Relaxed structures: amorphous Co38Fe38P24

A learned potential made each cell by melting and quenching, and DFT then relaxed it at 0 K.

A cell of the glass, with its volume free (Co38Fe38P24), relaxed in r2SCAN:
100
Lattice="10.447 0 0 0 10.447 0 0 0 10.447" pbc="T T T"
P 0.49 1.569 0.057
Co 10.253 5.868 0.391
P 3.687 10.302 0.392
Co 4.748 1.766 0.603
Co 7.343 8.062 0.834
Fe 8.798 1.918 0.994
P 3.007 3.397 1.03
Fe 8.563 4.492 1.126
Fe 6.282 5.942 1.101
Co 3.767 6.386 1.103
P 0.121 8.066 1.065
Co 0.015 10.245 1.202
Co 2.253 1.277 1.294
Co 2.178 8.935 1.353
Co 0.859 3.56 1.494
Fe 4.988 8.32 1.569
Co 4.949 4.105 1.922
Fe 6.532 0.091 1.985
Fe 1.549 6.609 1.984
P 8.578 9.504 2.08
Fe 6.901 2.629 2.433
Co 9.205 6.979 2.557
Fe 4.008 10.436 2.642
Fe 0.288 1.581 2.739
P 10.387 5.121 2.707
P 4.702 2.024 2.814
Fe 2.798 4.849 3.018
Co 9.095 3.26 3.066
Co 7.177 4.916 3.087
Fe 6.991 7.74 3.167
P 1.918 10.265 3.217
Fe 4.968 6.229 3.337
Co 3.151 7.934 3.398
Fe 0.085 8.866 3.382
Fe 8.411 0.821 3.72
P 5.477 9.314 3.778
Fe 2.79 1.802 4.085
Fe 0.923 3.574 4.138
Fe 6.016 1.067 4.391
Fe 5.008 3.634 4.36
Fe 0.892 6.656 4.403
Fe 9.312 5.065 4.733
Co 0.539 0.589 4.835
P 7.159 6.192 4.865
P 9.688 2.482 5.078
Fe 7.445 3.281 5.108
Co 3.246 5.912 5.196
Co 8.738 7.56 5.218
Co 5.117 7.732 5.22
P 2.868 3.775 5.253
P 9.227 9.663 5.287
P 2.72 8.029 5.609
Co 6.947 9.425 5.603
Fe 3.99 10.023 5.581
Co 5.552 5.454 5.966
Fe 0.528 8.506 6.089
Co 1.081 4.838 6.219
Fe 8.301 1.097 6.311
Fe 1.408 2.362 6.333
Fe 3.901 2.019 6.408
P 10.057 6.485 6.492
P 5.747 0.744 6.602
P 5.635 3.46 6.613
Co 8.105 5.274 6.881
Co 6.86 7.312 7.133
Co 0.199 0.351 7.243
Co 9.697 3.21 7.185
Fe 4.283 6.917 7.293
P 2.342 0.768 7.494
Fe 3.507 4.46 7.533
Fe 1.778 6.754 7.455
Co 2.657 9.09 7.516
Co 8.767 9.164 7.459
Fe 5.316 9.029 7.607
Co 7.347 2.835 7.753
P 1.225 3.848 8.12
Fe 7.018 0.257 8.259
P 0.5 8.856 8.323
Fe 6.102 5.079 8.376
Co 10.245 5.564 8.436
Co 5.163 2.548 8.633
Co 4.169 0.418 8.661
Fe 9.149 1.393 8.775
P 8.477 4.187 8.95
P 7.353 8.47 9.045
Fe 2.721 2.428 9.15
P 3.442 6.352 9.232
Co 1.699 10.417 9.522
Co 5.553 7.182 9.567
Co 10.321 3.465 9.749
Fe 7.925 6.192 9.682
Co 9.467 7.977 9.669
Co 3.593 8.521 9.66
Co 1.465 7.394 9.8
Fe 4.423 4.405 10.009
Fe 1.904 4.947 10.086
P 6.8 1.403 10.224
Co 5.761 9.728 10.159
Co 8.257 10.174 10.33
Fe 6.703 3.621 10.408

A cell of the glass, with its volume free (Co38Fe38P24), relaxed in r2SCAN:
100
Lattice="10.4363 0 0 0 10.4363 0 0 0 10.4363" pbc="T T T"
Co 2.99 1.385 0.124
Fe 1.147 8.034 0.232
Co 8.175 6.87 0.291
Co 6.202 5.313 0.512
P 4.182 6.245 0.451
Fe 3.88 3.751 0.746
P 9.368 8.569 0.746
Fe 5.326 1.406 0.913
Co 9.659 2.364 0.907
P 6.657 3.282 1.127
P 0.598 4.44 1.083
Co 5.937 7.766 1.395
Fe 8.823 4.654 1.582
Co 3.439 7.908 1.649
P 6.464 10.062 1.576
Fe 2.311 10.126 1.742
P 0.386 0.753 1.802
Co 1.554 2.637 1.929
Co 10.19 6.735 1.873
Fe 8.721 10.398 1.917
Fe 2.246 5.805 2.208
P 3.509 1.792 2.276
P 7.443 6.5 2.281
P 1.395 8.099 2.494
Fe 4.789 5.679 2.62
Fe 7.665 1.987 2.671
Co 5.241 2.92 2.848
Co 4.633 0.111 3.147
Co 6.938 4.518 3.117
Fe 0.454 4.523 3.325
P 4.746 8.135 3.374
Co 10.08 2.032 3.451
Fe 8.996 8.394 3.5
Fe 6.734 9.1 3.525
Fe 3.036 3.891 3.56
Co 0.421 9.883 3.683
Co 8.839 5.922 3.83
Co 2.25 1.062 3.948
P 8.769 3.721 3.976
Fe 2.745 8.948 4.113
Co 8.51 0.319 4.374
Fe 6.507 6.857 4.45
Fe 0.693 7.032 4.36
Fe 3.598 6.45 4.538
P 6.31 0.482 4.599
P 5.21 4.425 4.607
Fe 4.29 2.157 4.848
Fe 6.786 2.59 5.046
Fe 1.429 2.888 5.217
P 1.772 5.186 5.169
P 10.356 0.955 5.357
P 3.691 0.003 5.522
P 8.772 7.132 5.589
Fe 10.044 4.858 5.736
Co 5.046 8.618 5.682
Co 9.021 2.604 5.815
Fe 7.476 4.728 5.897
P 1.555 8.321 5.958
Co 9.889 9.013 5.959
Fe 7.424 9.245 5.987
Co 1.579 10.434 6.195
Co 3.432 4.232 6.254
Co 5.157 5.839 6.342
Co 5.574 0.679 6.641
Fe 3.094 1.834 6.901
Co 2.504 6.659 6.914
Fe 7.013 7.125 7.047
Fe 5.369 3.186 7.09
Co 0.465 2.42 7.335
Co 10.047 6.743 7.374
P 4.484 7.517 7.512
Fe 9.575 0.334 7.571
Fe 1.444 4.512 7.642
Co 3.519 9.779 7.761
Co 7.524 2.384 7.854
Fe 9.292 4.157 7.886
Co 1.046 8.815 8.148
Co 5.832 9.121 8.115
P 7.295 0.208 8.19
Co 6.708 4.886 8.154
Fe 8.738 8.611 8.34
Fe 1.59 0.878 8.584
Fe 4.344 5.284 8.657
P 8.361 6.151 8.741
Fe 4.73 1.165 8.845
Co 3.255 3.199 8.757
P 1.336 6.677 8.79
P 9.571 2.075 9.148
Fe 6.116 7.216 9.421
Fe 3.305 7.655 9.364
Co 5.686 3.228 9.543
Fe 1.208 3.003 9.832
Co 10.203 5.52 9.796
Co 8.095 3.811 9.904
P 2.478 9.694 9.867
Co 10.145 10.355 10.114
Co 2.235 5.291 10.21
Co 7.389 9.324 10.152
Fe 7.487 1.388 10.334
Fe 4.739 9.539 10.417

A cell of the glass, with its volume free (Co38Fe38P24), relaxed in r2SCAN:
100
Lattice="10.4096 0 0 0 10.4096 0 0 0 10.4096" pbc="T T T"
P 2.604 4.569 0.005
Fe 0.536 0.011 0.153
Co 4.772 5.656 0.261
Fe 4.395 3.207 0.448
Co 1.041 6.036 0.525
Fe 3.097 7.458 0.547
Fe 4.679 0.585 0.599
Fe 1.926 2.198 0.649
Fe 6.928 4.271 0.614
P 2.644 9.898 0.587
Fe 7.357 6.847 1.091
Co 9.055 9.039 1.136
Fe 7.631 0.768 1.169
Co 6.388 9.132 1.291
Fe 0.072 3.912 1.377
P 9.645 6.918 1.37
P 5.23 7.406 1.527
Co 1.065 8.457 1.53
Co 6.056 2.327 1.94
Fe 10.112 1.329 2.023
P 8.282 2.846 1.975
Co 2.527 4.474 2.181
P 4.883 4.383 2.329
Co 8.543 5.117 2.324
Fe 3.85 9.086 2.282
P 2.081 6.707 2.517
Fe 1.846 0.28 2.655
Fe 3.755 2.129 2.652
P 7.822 9.576 2.865
P 1.417 2.747 3.016
Co 4.101 6.375 3.019
Co 5.871 0.282 3.181
Co 6.507 6.074 3.218
Fe 0.297 5.528 3.292
Co 8.695 7.478 3.333
Co 10.002 9.666 3.402
Fe 6.784 3.794 3.587
Co 8.205 1.245 3.749
Fe 9.503 3.39 3.776
Fe 5.625 8.364 3.805
Fe 0.955 7.785 4.103
P 3.904 10.396 4.119
Co 3.915 4.1 4.364
Co 0.391 1.308 4.477
Fe 2.695 1.687 4.836
Co 5.18 1.957 4.834
Co 3.226 8.336 4.846
Co 8.582 5.454 4.92
Co 1.103 3.748 5.034
Fe 7.537 9.299 5.04
Fe 2.585 6.019 5.077
P 7.214 7.093 5.159
Co 4.986 6.652 5.303
P 0.945 9.732 5.303
P 6.957 0.94 5.601
Co 7.721 3.075 5.642
P 5.68 4.009 5.631
P 0.211 5.932 5.578
Fe 9.645 8.115 5.71
P 9.789 2.516 5.919
Co 5.168 9.929 5.868
Fe 9.319 0.185 6.122
P 2.875 3.425 6.261
Co 2.692 10 6.639
Co 4.119 5.087 6.829
Fe 6.947 5.338 6.916
Fe 1.484 7.625 6.867
Co 3.82 1.57 6.995
Co 1.209 2.076 7.082
Fe 9.486 4.439 7.13
Co 1.52 4.959 7.151
Co 3.919 7.823 7.184
Fe 6.132 2.323 7.28
Fe 6.458 7.914 7.282
Fe 8.897 6.682 7.634
Fe 7.159 10.347 7.602
P 8.895 8.941 7.659
Co 8.83 2.076 7.827
Fe 0.581 9.979 7.795
Fe 4.681 9.979 8.225
P 4.983 6.226 8.418
Fe 3.043 3.461 8.534
P 7.82 3.865 8.743
P 0.449 6.078 8.724
Co 5.585 4.054 8.815
Co 2.77 6.2 8.855
Co 2.578 0.782 9.04
P 4.566 1.917 9.029
Fe 2.397 8.712 8.994
P 0.425 1.681 9.078
Co 0.745 3.912 9.346
Co 6.968 6.058 9.258
Fe 8.885 0.15 9.399
Co 10.355 8.129 9.495
Fe 7.896 8.223 9.526
Fe 6.768 1.903 9.644
Co 5.284 8.051 9.634
P 6.507 10.02 9.761
Co 9.11 5.34 10.067
Fe 9.126 2.568 10.3

A cell of the glass, with its volume free (Co38Fe38P24), relaxed in r2SCAN:
100
Lattice="10.4282 0 0 0 10.4282 0 0 0 10.4282" pbc="T T T"
Co 8.927 10.007 0.081
Co 6.347 2.402 0.369
Fe 0.29 8.312 0.444
Co 2.672 9.656 0.721
Fe 0.49 3.474 0.822
Fe 9.485 6.104 0.753
Co 0.71 0.664 0.898
Fe 2.873 7.277 0.91
Co 6.963 6.598 0.976
Fe 8.387 4.113 1.077
Fe 2.695 4.574 1.164
Fe 6.88 0.107 1.285
P 4.729 3.507 1.293
Fe 2.843 1.801 1.351
Co 5.138 8.356 1.557
P 0.958 6.401 1.786
Co 4.62 5.822 1.863
P 7.94 2.064 1.991
P 9.786 10.11 2.258
Co 4.564 0.085 2.42
Co 6.447 4.417 2.393
Fe 8.495 8.299 2.364
P 8.27 5.919 2.74
Fe 1.029 8.428 2.693
P 3.236 8.779 2.739
Fe 10.306 2.112 2.783
Co 10.179 4.851 2.834
P 1.626 3.646 3.024
Co 2.013 0.21 3.14
P 6.531 9.21 3.09
Fe 6.025 2.163 3.225
Co 3.87 3.723 3.305
Co 6.411 6.851 3.36
Fe 2.22 5.847 3.491
Co 8.098 0.524 3.617
Fe 8.381 3.499 3.734
P 3.931 1.576 3.787
P 4.425 6.198 4.019
Co 4.74 8.452 4.229
Co 10.335 7.035 4.449
Co 10.088 9.638 4.383
Fe 2.048 2.296 4.717
Fe 6.033 4.455 4.792
Fe 5.863 0.282 4.879
Fe 2.118 8.44 4.891
Co 8.073 5.827 4.992
Co 7.406 8.457 4.987
Fe 0.434 4.236 5.056
Fe 9.746 1.718 5.185
Co 3.497 0.067 5.32
P 1.324 0.326 5.306
Co 7.117 2.372 5.402
Fe 3.504 4.894 5.597
P 1.612 6.223 5.613
Co 5.614 6.709 5.909
Fe 4.5 2.462 6.022
P 8.757 3.756 5.991
P 9.332 8.363 5.992
Fe 8.197 0.064 6.139
P 4.485 8.757 6.379
P 2.3 3.378 6.606
Co 9.702 5.543 6.904
Co 0.73 7.717 6.936
Co 0.02 10.196 6.867
P 6.431 1.147 7.04
Fe 3.325 6.911 7.149
Co 7.859 7.144 7.093
Co 2.27 1.324 7.164
Fe 0.226 2.839 7.217
Fe 7.113 4.804 7.18
Fe 2.444 9.361 7.282
P 4.815 4.85 7.389
Fe 6.473 9.121 7.373
Co 8.263 2.368 7.692
Fe 1.502 5.25 7.657
Fe 4.54 0.356 7.783
Co 5.754 2.92 8.163
Fe 5.764 6.778 8.274
Fe 8.886 8.964 8.335
P 9.632 0.892 8.544
Co 10.012 6.873 8.821
Co 9.881 4.216 9.135
Fe 1.94 7.69 9.051
Fe 7.057 0.657 9.217
Co 3.591 5.628 9.224
Co 7.925 5.813 9.203
Fe 4.169 8.647 9.188
Co 0.835 9.857 9.16
P 2.816 0.458 9.288
P 7.578 3.619 9.329
Fe 1.113 1.941 9.382
P 1.972 3.946 9.403
Fe 3.9 2.653 9.654
Co 6.511 8.809 9.833
Co 5.784 4.765 10.123
Co 1.202 5.81 10.15
P 8.445 7.859 10.333
Co 4.851 0.321 10.396
Fe 8.997 2.045 10.377
P 5.023 6.899 10.392
